Relaxed structures: amorphous In61Zn24Sn10Hf5 oxide

A learned potential made each cell by melting and quenching, and DFT then relaxed it at 0 K.

A cell of the glass, with its volume free (Hf2In24O58Sn4Zn10), relaxed in r2SCAN+rVV10:
98
Lattice="10.7285 0 0 0 10.7285 0 0 0 10.7285" pbc="T T T"
O 3.648 8.513 0.103
O 5.559 2.869 0.237
In 7.232 6.361 0.229
O 10.201 3.683 0.309
O 1.269 6.605 0.287
In 7.848 0.424 0.439
O 2.508 3.451 0.589
O 3.419 0.634 0.908
Sn 4.334 4.287 0.993
O 9.012 7.134 1.203
O 0.974 9.158 1.286
O 6.331 7.905 1.483
In 5.043 9.67 1.511
O 0.412 1.336 1.744
O 8.249 2.099 1.676
O 6.22 5.122 1.679
In 2.37 7.59 1.818
Sn 2.306 1.992 2.028
Zn 6.824 3.327 1.951
O 3.627 5.866 2.074
Hf 10.017 3.144 2.306
O 8.552 10.19 2.26
Zn 10.231 6.305 2.484
Zn 7.972 8.332 2.643
In 10.588 10.299 2.595
O 3.911 3.149 2.731
O 5.842 0.387 2.807
O 3.893 8.552 2.93
In 5.389 6.7 3.02
O 1.188 3.428 3.08
O 9.154 4.797 3.055
O 1.264 6.452 3.249
O 2.669 0.811 3.675
In 7.716 1.027 3.681
In 2.702 4.744 3.682
O 6.468 2.826 3.825
Zn 4.698 1.614 3.862
O 9.473 7.74 3.985
O 9.545 2.071 4.095
O 6.68 7.839 4.146
O 4.841 5.303 4.545
In 3.3 9.695 4.566
O 0.325 10.075 4.579
Zn 8.667 6.023 4.675
Zn 1.243 1.013 5.149
O 8 10.215 5.091
Zn 0.995 6.679 5.153
O 2.711 7.907 5.461
O 5.064 10.391 5.487
Hf 6.012 3.755 5.561
Sn 9.641 9.038 5.6
O 4.272 2.527 5.714
O 2.365 5.143 5.714
O 10.236 5.299 5.72
Sn 6.503 9.008 5.765
In 9.711 3.227 5.943
O 7.425 5.193 5.858
O 7.67 2.55 6.24
O 0.911 2.461 6.26
In 3.971 6.415 6.287
O 2.467 10.663 6.324
O 0.253 7.83 6.609
O 8.183 7.894 6.557
O 5.544 7.622 6.849
In 2.635 3.438 6.909
Zn 4.22 0.824 6.965
O 5.136 4.814 7.244
In 1.953 8.919 7.302
O 9.408 10.347 7.302
In 7.45 1.076 7.628
In 10.481 5.771 7.74
In 6.911 6.12 7.65
O 6.632 9.883 7.735
O 5.626 1.928 8.146
O 9.972 3.717 8.116
O 3.335 7.565 8.138
O 1.613 5.057 8.453
In 8.304 8.742 8.506
O 3.72 10.439 8.729
O 3.202 2.813 8.774
In 10.319 0.352 8.976
Zn 5.405 3.853 8.955
O 9.405 6.965 9.027
In 5.025 8.811 8.968
O 0.88 9.19 9.108
O 6.681 7.549 9.295
O 8.513 1.529 9.416
O 7.294 4.821 9.382
In 1.152 3.32 9.7
Zn 8.775 3.549 9.66
In 2.773 6.34 9.662
O 1.176 1.211 9.769
In 4.534 1.361 9.884
O 4.523 5.374 10.057
O 9.133 9.696 10.198
In 2.234 10.135 10.395
O 5.983 10.48 10.507
In 10.45 7.962 10.585

A cell of the glass, with its volume free (Hf2In26O61Sn4Zn10), relaxed in r2SCAN+rVV10:
103
Lattice="10.9623 0 0 0 10.9623 0 0 0 10.9623" pbc="T T T"
Zn 8.236 0.927 0.266
O 10.126 1.944 0.287
O 8.372 7.93 0.369
O 6.35 5.133 0.505
Zn 5.079 9.586 0.452
O 9.047 5.011 0.626
O 7.038 2.474 0.675
O 1.389 4.373 0.655
In 1.53 9.165 0.679
Hf 2.696 2.86 0.823
O 6.555 10.591 1.135
O 0.724 7.254 1.254
In 4.971 6.256 1.642
In 9.628 6.734 1.624
O 3.495 9.869 1.578
Zn 10.82 0.777 1.779
In 7.587 4.224 1.996
O 8.939 0.341 2.051
O 3.391 4.582 2.073
In 7.94 9.331 2.123
In 5.974 1.308 2.208
O 1.553 1.827 2.225
O 4.022 1.947 2.179
Sn 1.747 5.826 2.275
O 1.08 10.299 2.424
O 6.305 7.881 2.483
O 3.329 7.159 2.577
O 9.649 8.38 2.9
O 0.161 4.747 2.986
Hf 2.87 0.375 3.081
Zn 4.505 8.816 3.078
O 5.933 5.038 3.229
O 8.507 5.758 3.243
O 7.282 2.596 3.427
O 4.947 0.014 3.639
Zn 0.81 2.991 3.703
In 0.508 8.871 3.789
In 8.687 1.13 4.026
In 4.203 4.095 4.008
O 10.653 1.496 4.236
O 1.11 6.903 4.169
O 7.864 10.139 4.179
In 6.839 6.795 4.301
O 2.713 9.387 4.426
In 10.199 5.736 4.639
O 2.259 3.819 4.665
O 2.408 1.045 4.931
O 5.315 8.259 4.919
O 4.146 5.829 5.216
In 2.98 7.45 5.2
In 6.093 10.165 5.207
In 7.23 3.607 5.434
O 8.816 7.379 5.439
O 9.272 4.003 5.57
Zn 8.969 9.285 5.612
O 10.85 9.67 5.598
O 5.185 3.179 5.686
In 0.488 0.729 6.035
O 7.925 1.622 5.995
Zn 3.219 10.535 5.986
O 6.917 5.624 6.105
In 2.544 3.207 6.598
O 10.87 5.673 6.689
O 4.957 10.781 6.809
O 0.589 2.594 6.947
O 7.634 10.068 6.888
Zn 5.265 1.782 7.061
In 5.041 5.777 7.052
O 2.121 7.743 7.152
In 8.719 6.628 7.347
O 1.883 10.719 7.388
Sn 10.049 3.861 7.481
Zn 0.697 9.149 7.516
O 2.909 5.007 7.633
O 4.994 7.78 7.764
Sn 8.287 0.891 7.873
O 3.589 2.083 7.936
O 10.199 10.916 7.852
Sn 1.205 6.223 8.182
In 6.205 9.44 8.25
O 6.63 1.996 8.423
O 8.576 4.934 8.45
O 10.563 7.748 8.467
O 9.465 2.342 8.711
O 7.688 7.906 8.706
In 3.123 0.376 9.02
O 0.371 4.524 8.974
O 5.566 5.186 8.968
In 3.618 8.053 9.249
Zn 3.531 4.813 9.512
In 0.022 0.919 9.589
O 4.788 10.156 9.555
O 8.042 10.733 9.598
In 9.33 8.991 9.74
O 2.19 9.449 9.729
O 2.439 6.437 9.808
In 6.184 3.387 9.929
In 6.887 6.625 10.146
O 1.912 1.495 10.35
O 4.159 3.3 10.495
In 10.514 3.916 10.76
O 5.088 7.635 10.849
O 10.713 10.129 10.822

A cell of the glass, with its volume free (Hf2In24O57Sn4Zn9), relaxed in r2SCAN+rVV10:
96
Lattice="10.7317 0 0 0 10.7317 0 0 0 10.7317" pbc="T T T"
Zn 9.693 8.688 0.29
In 10.224 5.149 0.378
Zn 2.105 7.041 0.536
In 7.361 3.415 0.591
O 3.349 5.518 0.603
In 9.976 1.072 0.756
O 5.302 3.674 0.758
O 8.216 5.392 0.814
O 7.791 8.615 0.916
O 5.255 0.141 1.148
Hf 6.71 6.926 1.433
O 2.691 2.97 1.69
In 3.675 9.432 1.674
O 7.778 1.754 1.856
O 10.133 9.96 1.87
O 2.16 0.073 2.025
O 10.237 2.736 2.022
O 5.315 8.194 2.045
O 0.386 5.485 2.223
Sn 4.101 4.443 2.257
O 2.281 7.871 2.276
O 5.701 5.619 2.714
Zn 8.577 9.195 2.739
In 6.051 0.994 2.884
Zn 3.2 1.4 2.983
In 1.089 3.56 3.146
Zn 9.391 5.651 3.131
O 8.159 7.23 3.293
O 4.688 2.682 3.428
O 8.035 4.341 3.461
Sn 8.873 2.515 3.599
O 2.654 4.963 3.606
In 0.721 10.437 3.604
Sn 1.549 6.762 3.697
O 7.196 10.074 3.695
O 4.42 10.408 3.737
Zn 5.751 8.782 3.794
O 1.693 1.787 4.125
O 9.602 0.708 4.238
O 0.338 8.485 4.413
O 7.071 1.999 4.62
In 6.847 5.775 4.562
O 10.316 3.367 4.744
O 10.656 6.067 4.671
Zn 9.369 7.647 5.13
O 2.736 7.209 5.259
O 5.965 7.688 5.299
In 7.919 0.257 5.484
In 5.198 2.854 5.484
O 1.841 10.283 5.596
O 5.274 4.902 5.651
In 3.937 10.139 5.723
O 8.361 6.075 6.098
In 1.657 1.687 6.172
In 10.257 4.804 6.247
O 8.796 9.171 6.302
O 3.789 1.447 6.444
In 4.411 6.667 6.378
In 1.507 8.378 6.497
O 5.912 10.416 6.496
O 1.204 3.593 7.074
In 6.967 8.654 7.208
O 5.929 2.519 7.349
O 3.614 8.68 7.279
O 0.747 6.4 7.402
O 8.192 0.841 7.47
O 0.229 1.107 7.517
O 5.98 6.987 7.839
O 9.164 4.125 7.918
In 9.693 10.279 8.04
Hf 5.207 0.831 8.2
In 7.741 5.85 8.178
O 0.686 9.114 8.342
In 7.696 2.636 8.385
In 2.055 4.954 8.365
O 3.723 6.118 8.476
Zn 10.492 7.351 8.739
O 8.601 7.672 8.706
In 10.713 2.681 8.795
O 5.958 9.632 8.982
O 3.526 3.521 9.153
In 4.54 8.063 9.19
O 3.503 0.62 9.252
O 6.698 4.401 9.288
Zn 1.945 10.168 9.471
O 6.435 1.488 9.716
O 0.833 4.239 9.903
Sn 4.782 4.918 9.911
O 9.085 10.379 10.083
O 0.956 1.186 10.201
O 9.051 2.641 10.183
O 2.983 8.698 10.435
O 5.685 6.689 10.478
In 2.819 2.142 10.555
O 0.151 7.163 10.656
In 6.944 10.383 10.697

A cell of the glass, with its volume free (Hf2In24O58Sn4Zn10), relaxed in r2SCAN+rVV10:
98
Lattice="10.8606 0 0 0 10.8606 0 0 0 10.8606" pbc="T T T"
Sn 0.669 1.889 0.119
In 4.125 4.607 0.098
O 5.218 10.719 0.144
O 8.599 4.372 0.239
Zn 10.175 8.546 0.296
Zn 10.345 5.432 0.426
O 3.063 9.096 0.464
O 6.06 5.376 0.717
In 2.323 7.132 0.651
O 4.937 2.86 0.936
Hf 6.913 3.486 0.94
O 8.96 9.93 0.939
O 2.077 0.764 1
O 7.315 1.56 1.286
O 2.749 5.245 1.536
O 0.709 8.312 1.494
O 10.509 1.971 1.846
In 7.513 8.603 1.757
In 5.383 0.881 1.977
O 5.483 7.966 2.041
In 2.035 9.858 2.234
In 8.854 0.688 2.272
O 10.67 5.51 2.336
Zn 6.085 6.058 2.579
O 7.299 3.996 2.93
O 7.931 6.878 2.918
O 7.024 10.341 2.975
O 2.646 7.903 3.08
O 3.935 10.505 3.076
In 0.618 7.151 3.32
In 2.894 4.619 3.499
In 9.079 4.889 3.479
Zn 0.467 2.078 3.612
O 4.834 1.983 3.678
In 4.518 8.59 3.845
O 4.85 5.217 3.896
O 10.114 8.58 3.935
O 1.411 0.007 4.035
O 9.695 0.789 4.141
O 2.266 2.716 4.087
Hf 3.283 0.967 4.597
In 5.969 3.407 4.642
O 10.269 3.491 4.692
O 1.649 5.869 4.701
In 8.311 7.767 4.916
O 6.171 7.948 5.041
In 6.935 10.787 5.029
O 7.36 1.919 5.136
Sn 10.55 10.115 5.175
O 9.397 5.983 5.269
Zn 5.329 6.26 5.619
O 5.022 0.101 5.676
O 3.446 8.923 5.667
Zn 0.532 4.691 5.823
O 8.48 9.681 5.79
In 9.241 2.129 5.922
O 6.713 4.915 5.947
In 2.225 7.391 6.241
O 2.617 0.702 6.52
O 4.685 3.062 6.529
O 0.619 8.922 6.529
O 10.498 0.674 6.67
O 3.878 6.241 6.833
In 8.412 5.423 7.083
O 1.267 3.524 7.232
Sn 4.084 10.09 7.235
O 8.282 3.24 7.425
O 0.929 6.269 7.364
O 8.6 7.502 7.45
In 3.039 2.425 7.72
In 6.133 3.679 7.824
In 0.887 10.559 7.999
O 5.245 8.707 8.282
Zn 4.777 6.655 8.426
In 7.309 8.784 8.356
O 9.934 5.023 8.523
O 4.455 0.868 8.559
O 6.592 5.646 8.607
In 10.433 7.369 8.573
O 2.65 9.551 8.555
O 7.525 10.773 8.7
Sn 1.255 4.788 8.797
O 3.176 4.062 9.174
O 1.7 1.31 9.253
O 10.466 9.39 9.309
In 9.051 3.263 9.376
Zn 6.166 0.951 9.602
O 6.789 2.831 9.673
Zn 8.982 10.653 9.895
O 9.855 1.465 9.964
O 1.034 6.393 10.046
In 3.212 0.054 10.175
O 4.033 6.687 10.226
Zn 7.498 6.171 10.335
O 0.49 3.784 10.436
O 9.326 6.968 10.464
O 7.006 8.187 10.483
In 5.002 8.502 10.842

A cell of the glass, with its volume free (Hf2In24O57Sn4Zn9), relaxed in r2SCAN+rVV10:
96
Lattice="10.7712 0 0 0 10.7712 0 0 0 10.7712" pbc="T T T"
O 3.284 2.66 0.46
O 7.202 6.9 0.58
In 9.945 3.381 0.724
O 9.303 9.754 0.675
O 3.131 10.743 0.747
Zn 7.56 0.933 0.822
Sn 2.852 4.594 0.811
In 2.372 8.626 0.875
O 4.932 4.855 0.961
O 6.421 10.116 1.02
O 6.12 2.287 1.093
O 4.383 8.291 1.112
Zn 0.135 6.274 1.448
O 2.108 6.506 1.642
In 7.866 8.571 1.588
In 10.661 0.396 1.693
O 9.109 1.774 1.815
O 0.908 9.358 2.086
In 3.374 1.541 2.303
O 10.447 4.638 2.415
In 5.926 3.838 2.551
Zn 5.211 9.312 2.641
O 2.793 3.911 2.747
O 9.603 7.318 2.667
O 1.317 1.546 2.854
O 7.888 3.996 2.967
Zn 2.96 6.719 3.391
O 6.902 8.542 3.369
O 4.022 10.643 3.5
Zn 8.435 2.268 3.713
In 8.932 5.547 3.75
Sn 10.683 8.682 3.708
O 4.775 2.465 3.812
In 0.949 3.884 3.88
O 10.076 10.603 3.865
O 5.212 5.278 3.971
O 4.293 7.948 4.029
O 7.324 0.802 4.265
O 1.584 7.93 4.4
Zn 5.473 0.735 4.601
O 10.161 2.564 4.747
In 6.084 7.174 4.743
Hf 3.849 4.03 4.814
O 2.393 5.436 4.752
In 0.861 1.066 4.885
In 3.23 9.339 5.131
O 10.453 5.231 5.281
O 2.163 2.788 5.382
O 7.777 6.142 5.357
In 8.474 10.326 5.41
O 9.803 8.559 5.476
O 7.536 3.474 5.873
In 1.189 6.582 6.06
O 1.695 10.411 6.073
O 7.301 8.809 6.199
O 4.791 10.387 6.182
In 9.48 3.67 6.472
O 4.53 4.413 6.641
O 5.665 6.764 6.847
In 8.808 7.32 6.833
O 2.854 7.851 6.866
O 8.735 0.888 7.079
Hf 6.552 4.687 7.056
Zn 1.941 3.306 7.321
Zn 4.091 0.732 7.599
O 1.904 5.235 7.598
In 5.878 8.922 7.606
O 0.085 7.365 7.727
O 0.013 2.8 7.846
O 8.548 5.318 7.821
In 3.894 6.226 7.861
In 1.645 9.21 7.937
Zn 7.105 1.293 8.1
O 6.32 3.025 8.24
O 3.12 2.208 8.27
O 10.698 10.208 8.602
O 5.79 0.013 8.68
Sn 9.912 1.231 8.757
O 8.183 7.92 8.819
O 3.067 10.358 8.917
O 6.188 5.445 9.195
O 4.844 8.111 9.185
In 1.036 6.082 9.323
Sn 8.141 6.047 9.746
O 8.247 1.457 9.781
In 9.948 8.669 9.783
O 3.239 5.853 9.902
O 1.341 8.183 9.909
In 2.345 1.315 9.971
In 6.261 3.491 10.229
In 4.83 9.962 10.379
O 0.289 1.539 10.536
O 10 6.61 10.482
O 8.301 4.23 10.585
In 5.176 6.709 10.739
O 0.947 4.48 10.759

A cell of the glass, with its volume free (Hf2In24O58Sn4Zn10), relaxed in r2SCAN+rVV10:
98
Lattice="10.8884 0 0 0 10.8884 0 0 0 10.8884" pbc="T T T"
Zn 5.464 8.485 0.196
O 3.323 2.773 0.521
O 9.8 2.836 0.584
O 6.846 1.192 0.793
Zn 4.922 1.581 0.796
Zn 3.326 4.713 0.843
O 7.921 4.718 0.91
In 2.148 9.677 0.947
In 1.086 2.278 1.012
O 9.676 7.015 1.012
Sn 9.967 4.989 1.11
O 9.073 10.149 1.401
In 7.889 2.728 1.622
O 1.077 4.374 1.64
In 6.618 6.206 1.613
O 4.809 5.211 1.945
O 6.289 8.539 1.959
Zn 10.061 8.563 2.017
O 3.493 8.716 2.262
O 4.287 0.679 2.395
O 0.878 9.142 2.522
O 1.464 1.154 2.707
O 9.164 1.825 3.083
O 9.864 4.764 3.153
Hf 4.968 9.718 3.191
O 2.9 3.41 3.342
In 8.511 10.751 3.279
O 6.836 3.24 3.389
Zn 2.117 7.945 3.413
In 4.957 4.028 3.604
O 7.344 6.28 3.608
Sn 1.09 4.382 3.716
O 9.095 8.493 3.827
Sn 3.12 1.456 3.913
O 1.201 6.334 3.949
Zn 7.195 8.193 3.86
O 6.608 10.798 3.943
Zn 0.102 1.189 4.017
Zn 9.305 6.294 4.192
In 8.607 3.187 4.599
O 5.473 8.378 4.642
O 10.829 3.047 4.842
O 3.93 10.655 4.785
O 9.827 0.058 5.022
O 4.892 5.37 5.241
O 4.525 2.555 5.264
Zn 5.939 0.999 5.416
O 1.783 1.096 5.446
O 2.589 8.143 5.357
Zn 6.756 5.831 5.479
O 2.015 4.46 5.691
O 8.374 4.904 5.71
In 10.089 8.936 5.669
O 10.197 6.847 5.92
O 7.673 2.009 6.159
In 1.454 6.536 6.16
In 4.525 7.456 6.181
In 2.525 10.108 6.288
Sn 3.903 4.213 6.62
O 8.289 9.515 6.615
In 1.003 2.613 6.653
In 8.938 0.565 6.979
O 0.678 9.449 7.044
O 6.413 6.916 7.213
O 5.732 0.465 7.288
In 9.384 5.459 7.406
O 3.383 6.105 7.374
O 10.767 4.016 7.712
O 3.935 8.822 7.672
O 10.703 1.257 7.915
O 2.676 3.241 7.892
O 5.42 4.016 7.961
In 6.596 2.304 8.134
O 0.925 6.723 8.231
In 7.621 8.488 8.202
O 2.729 0.172 8.251
O 8.032 3.982 8.632
Hf 4.72 10.414 8.739
O 8.596 6.778 8.788
O 8.241 1.247 8.997
In 6.626 5.53 8.952
In 0.59 10.38 8.97
In 1.43 4.811 9.108
In 2.825 7.585 9.142
In 9.78 2.865 9.324
O 9.455 9.453 9.387
In 2.851 1.898 9.513
O 6.49 9.581 9.59
O 4.899 1.317 9.689
O 1.013 2.895 9.88
In 10.325 7.444 9.899
O 10.472 5.263 10.088
O 1.2 8.626 10.151
O 2.834 5.822 10.26
O 3.849 9.23 10.358
O 6.058 6.712 10.512
In 8.075 10.708 10.593
O 1.49 0.451 10.734
